Orthorhombic BaSrHgSb2 from first principles

BaSrHgSb2 was modelled from BaSrZnP2 (Cmc21; itself a constructed crystal) by replacing Zn by Hg, then replacing P by Sb.

How was it computed?
r2SCAN: meta-GGA DFT (our DFT code), gave the structure
HSE06: hybrid DFT (VASP), at the r2SCAN geometry
PBEsol: plane-wave DFT (our DFT code), relaxed for itself

Computing times, on virtual CPUs of a shared AMD EPYC server
Method | k-points | One run
r2SCAN (our DFT code) | 6×4×6 | 2.7 min on 1 CPU
r2SCAN (VASP) | 6×4×6 | not given
PBEsol (our DFT code) | 6×4×6 | 1.7 min on 1 CPU
MS-B86bl (VASP) | 6×4×6 | not given
r2SCAN+D3(BJ) (VASP) | 6×4×6 | not given
HSE06 (VASP) | 4×2×4 | not given
r2SCAN0+SOC (our DFT code) | 4×2×4 | 5 min on 16 CPUs
One run is the wall time to compute the 10-atom cell from scratch, at fixed geometry with those k-points, plus any analysis of its bands, orbitals and charges, which differs between methods. Semilocal runs correct the energies, forces and stresses of HSE06 (VASP) and r2SCAN0+SOC (our DFT code) for a coarse k-mesh, and a single run's time leaves them out.

Spin-orbit coupling is left out of the properties listed below, though the crystal holds Hg and Sb. The HSE06 k-mesh is coarse, which can put its gap about 0.05 eV off.

Where are the atoms?
The crystal is orthorhombic (Cmc21). Its primitive cell in fractional coordinates:
a, b, c = 4.838, 7.878, 9.635 Å; α, β, γ = 90°, 75.46°, 90°
Sb 0.1664 0.0684 0.6673
Sb 0.8336 0.5684 0.3327
Sb 0.4363 0.0493 0.1273
Sb 0.5637 0.5493 0.8727
Hg 0.4069 0.6736 0.1863
Hg 0.5931 0.1736 0.8137
Sr 0.0215 0.8311 0.9569
Sr 0.9785 0.3311 0.0431
Ba 0.2022 0.5128 0.5955
Ba 0.7978 0.0128 0.4045

What does the calculation predict?
Band gap (eV): r2SCAN gives 0.37, HSE06 gives 0.58, PBEsol gives 0.12
Formation energy (eV/atom): r2SCAN gives −1.018, PBEsol gives −0.876
Volume per atom (Å³): r2SCAN gives 35.55, PBEsol gives 33.90
Bulk modulus (GPa): PBEsol gives 34

In r2SCAN the gap is direct; the valence edge is mainly Sb p. r2SCAN0 typically makes a semiconductor's gap 0.7 eV too wide. The hybrid r2SCAN0+SOC in our DFT code disagrees on the band gap, giving 1.13 eV. Local-orbital PBEsol+D3(BJ) in the program SIESTA disagrees on the volume per atom, giving 31.34 Å³.

What is known of its stability?
At 0 K, r2SCAN finds no imaginary vibration at the zone centre.